Relaxed structures: Fm-3m TiC(100) on Fm-3m Rh(111)

8 cells of TiC(100) on 12 of Rh(111), with [03-1] along [2-31]; the film is strained by +4.7% and −4.6% in the plane and +0.0% along its normal. The learned potential PET-MAD placed the film on the substrate, for up to three pairs of terminations. DFT then relaxed up to 6 Å on each side of the interface, with the rest of the substrate held and the rest of the film rigid, and the same atoms of each slab alone.

The interface (48 C, 72 Rh and 48 Ti atoms), relaxed in r2SCAN+rVV10:
168
Lattice="-1.3416 6.971 0 -10.7325 0 0 0 0 38.4" pbc="T T F"
Rh -9.389 0.774 7.298
Rh -6.706 0.774 7.298
Rh -4.022 0.774 7.298
Rh -1.339 0.774 7.298
Rh -10.73 3.098 7.298
Rh -8.047 3.098 7.298
Rh -5.364 3.098 7.298
Rh -2.681 3.098 7.298
Rh -9.389 5.421 7.298
Rh -6.706 5.421 7.298
Rh -4.022 5.421 7.298
Rh -1.339 5.421 7.298
Rh -10.732 1.547 9.437
Rh -8.049 1.547 9.437
Rh -5.365 1.547 9.437
Rh -2.682 1.547 9.437
Rh -9.39 3.87 9.437
Rh -6.707 3.87 9.437
Rh -4.024 3.87 9.437
Rh -1.341 3.87 9.437
Rh -10.732 6.194 9.437
Rh -8.049 6.194 9.437
Rh -5.365 6.194 9.437
Rh -2.682 6.194 9.437
Rh -10.727 0.005 11.6
Rh -8.043 0.005 11.6
Rh -5.36 0.005 11.6
Rh -2.677 0.005 11.6
Rh -9.385 2.328 11.6
Rh -6.702 2.328 11.6
Rh -4.019 2.328 11.6
Rh -1.336 2.328 11.6
Rh -10.727 4.652 11.6
Rh -8.043 4.652 11.6
Rh -5.36 4.652 11.6
Rh -2.677 4.652 11.6
Rh -9.409 0.78 13.781
Rh -6.701 0.778 13.753
Rh -4.002 0.776 13.794
Rh -1.337 0.775 13.814
Rh -10.746 3.108 13.801
Rh -8.059 3.097 13.758
Rh -5.34 3.098 13.763
Rh -2.675 3.097 13.807
Rh -9.408 5.428 13.77
Rh -6.687 5.428 13.751
Rh -4.009 5.428 13.813
Rh -1.345 5.433 13.822
Rh -6.67 3.891 15.845
Rh -8.041 6.201 15.844
Rh -8.075 1.536 15.901
Rh -5.326 1.557 15.914
Rh -9.418 3.871 15.949
Rh -2.677 1.538 16.032
Rh -10.739 1.592 16.012
Rh -4.024 3.862 16.011
Rh -1.336 3.897 15.994
Rh -10.742 6.229 16.016
Rh -5.359 6.195 16.002
Rh -2.675 6.199 16.044
Rh -6.706 2.369 17.897
Rh -8.008 4.668 17.895
Rh -7.95 0.039 18.1
Rh -5.448 0.031 18.11
Rh -1.28 2.426 18.215
Rh -2.621 4.619 18.212
Rh -10.693 0.141 18.292
Rh -4.051 2.26 18.344
Rh -9.279 2.402 18.312
Rh -5.464 4.635 18.297
Rh -4.014 6.861 18.295
Rh -10.661 4.768 18.36
C -6.696 0.051 20.055
C -1.998 3.534 20.095
C -10.887 0.867 20.302
C -8.566 2.652 20.278
C -6.161 4.423 20.279
C -3.847 6.204 20.317
Ti -8.829 0.497 20.407
Ti -2.26 1.359 20.427
C -4.333 1.836 20.35
Ti -6.415 2.23 20.355
Ti -10.641 3.079 20.449
Ti -4.087 3.989 20.435
Ti -8.315 4.846 20.354
C -10.399 5.233 20.354
Ti -1.745 5.709 20.437
Ti -5.902 6.575 20.409
Ti -6.695 0.051 22.523
C -8.778 0.482 22.489
Ti -10.89 0.92 22.516
C -2.249 1.368 22.506
Ti -4.352 1.799 22.5
C -6.45 2.224 22.463
Ti -8.531 2.655 22.494
C -10.641 3.089 22.51
C -4.089 3.981 22.504
Ti -6.199 4.416 22.494
C -8.281 4.848 22.463
Ti -10.379 5.273 22.501
C -1.749 5.703 22.51
Ti -3.842 6.15 22.515
C -5.954 6.59 22.49
Ti -2 3.534 22.55
C -6.695 0.051 24.623
Ti -8.791 0.484 24.649
C -10.883 0.914 24.643
C -4.351 1.797 24.645
Ti -6.443 2.234 24.648
C -8.538 2.665 24.635
C -1.999 3.536 24.637
C -6.193 4.407 24.634
Ti -8.288 4.837 24.648
C -10.38 5.274 24.646
C -3.849 6.156 24.643
Ti -5.94 6.588 24.649
Ti -2.254 1.353 24.653
Ti -10.629 3.098 24.653
Ti -4.102 3.973 24.651
Ti -1.744 5.716 24.654
Ti -6.695 0.05 26.799
C -8.79 0.485 26.808
Ti -10.888 0.921 26.799
C -2.25 1.357 26.808
Ti -4.348 1.793 26.799
C -6.443 2.228 26.808
Ti -8.54 2.664 26.799
C -10.635 3.1 26.808
Ti -2 3.535 26.799
C -4.095 3.971 26.808
Ti -6.192 4.407 26.799
C -8.287 4.842 26.808
Ti -10.385 5.278 26.799
C -1.747 5.714 26.808
Ti -3.845 6.15 26.799
C -5.939 6.585 26.808
Ti -8.792 0.485 28.939
Ti -2.252 1.357 28.939
Ti -6.444 2.228 28.939
Ti -10.637 3.099 28.939
Ti -4.097 3.971 28.939
Ti -8.289 4.842 28.939
Ti -1.749 5.714 28.939
Ti -5.941 6.585 28.939
C -6.696 0.049 28.959
C -10.888 0.92 28.959
C -4.348 1.792 28.959
C -8.54 2.663 28.959
C -2 3.534 28.959
C -6.193 4.406 28.959
C -10.385 5.277 28.959
C -3.845 6.149 28.959
Ti -6.695 0.048 31.026
Ti -10.888 0.919 31.026
Ti -4.348 1.791 31.026
Ti -8.54 2.662 31.026
Ti -2 3.533 31.026
Ti -6.192 4.405 31.026
Ti -10.385 5.276 31.026
Ti -3.845 6.147 31.026
C -8.791 0.486 31.129
C -2.251 1.358 31.129
C -6.444 2.229 31.129
C -10.636 3.1 31.129
C -4.096 3.972 31.129
C -8.288 4.843 31.129
C -1.748 5.714 31.129
C -5.941 6.586 31.129

The strained slab of Fm-3m TiC(100) alone (48 C and 48 Ti atoms), relaxed in r2SCAN+rVV10:
96
Lattice="-1.3416 6.971 0 -10.7325 0 0 0 0 24" pbc="T T F"
C -6.695 0.056 6.577
C -10.887 0.928 6.577
C -4.347 1.799 6.577
C -8.54 2.67 6.577
C -1.999 3.542 6.577
C -6.192 4.413 6.577
C -10.384 5.284 6.577
C -3.844 6.156 6.577
Ti -8.791 0.491 6.685
Ti -2.251 1.363 6.685
Ti -6.444 2.234 6.685
Ti -10.636 3.106 6.685
Ti -4.096 3.977 6.685
Ti -8.288 4.848 6.685
Ti -1.748 5.72 6.685
Ti -5.941 6.591 6.685
Ti -6.695 0.056 8.79
C -8.791 0.491 8.753
Ti -10.887 0.927 8.79
C -2.251 1.363 8.753
Ti -4.347 1.799 8.79
C -6.443 2.234 8.753
Ti -8.54 2.67 8.79
C -10.636 3.106 8.753
Ti -2 3.541 8.79
C -4.096 3.977 8.753
Ti -6.192 4.413 8.79
C -8.288 4.848 8.753
Ti -10.384 5.284 8.79
C -1.748 5.72 8.753
Ti -3.844 6.155 8.79
C -5.94 6.591 8.753
C -6.695 0.056 10.91
Ti -8.791 0.491 10.928
C -10.887 0.927 10.91
Ti -2.251 1.363 10.928
C -4.347 1.798 10.91
Ti -6.443 2.234 10.928
C -8.539 2.67 10.91
Ti -10.636 3.106 10.928
C -1.999 3.541 10.91
Ti -4.096 3.977 10.928
C -6.192 4.412 10.91
Ti -8.288 4.848 10.928
C -10.384 5.284 10.91
Ti -1.748 5.72 10.928
C -3.844 6.155 10.91
Ti -5.94 6.591 10.928
Ti -6.695 0.056 13.075
C -8.79 0.491 13.085
Ti -10.887 0.927 13.075
C -2.25 1.363 13.085
Ti -4.347 1.799 13.075
C -6.442 2.234 13.085
Ti -8.54 2.67 13.075
C -10.635 3.106 13.085
Ti -2 3.541 13.075
C -4.095 3.977 13.085
Ti -6.192 4.413 13.075
C -8.287 4.848 13.085
Ti -10.384 5.284 13.075
C -1.747 5.72 13.085
Ti -3.844 6.155 13.075
C -5.939 6.591 13.085
C -6.695 0.055 15.235
Ti -8.792 0.491 15.216
C -10.888 0.926 15.235
Ti -2.252 1.363 15.216
C -4.348 1.798 15.235
Ti -6.444 2.234 15.216
C -8.54 2.669 15.235
Ti -10.636 3.105 15.216
C -2 3.54 15.235
Ti -4.096 3.977 15.216
C -6.192 4.412 15.235
Ti -8.289 4.848 15.216
C -10.385 5.283 15.235
Ti -1.748 5.72 15.216
C -3.845 6.154 15.235
Ti -5.941 6.591 15.216
Ti -6.695 0.054 17.303
Ti -10.887 0.925 17.303
Ti -4.347 1.796 17.303
Ti -8.54 2.668 17.303
Ti -2 3.539 17.303
Ti -6.192 4.411 17.303
Ti -10.384 5.282 17.303
Ti -3.844 6.153 17.303
C -8.791 0.492 17.406
C -2.251 1.363 17.406
C -6.443 2.235 17.406
C -10.636 3.106 17.406
C -4.096 3.978 17.406
C -8.288 4.849 17.406
C -1.748 5.72 17.406
C -5.94 6.592 17.406
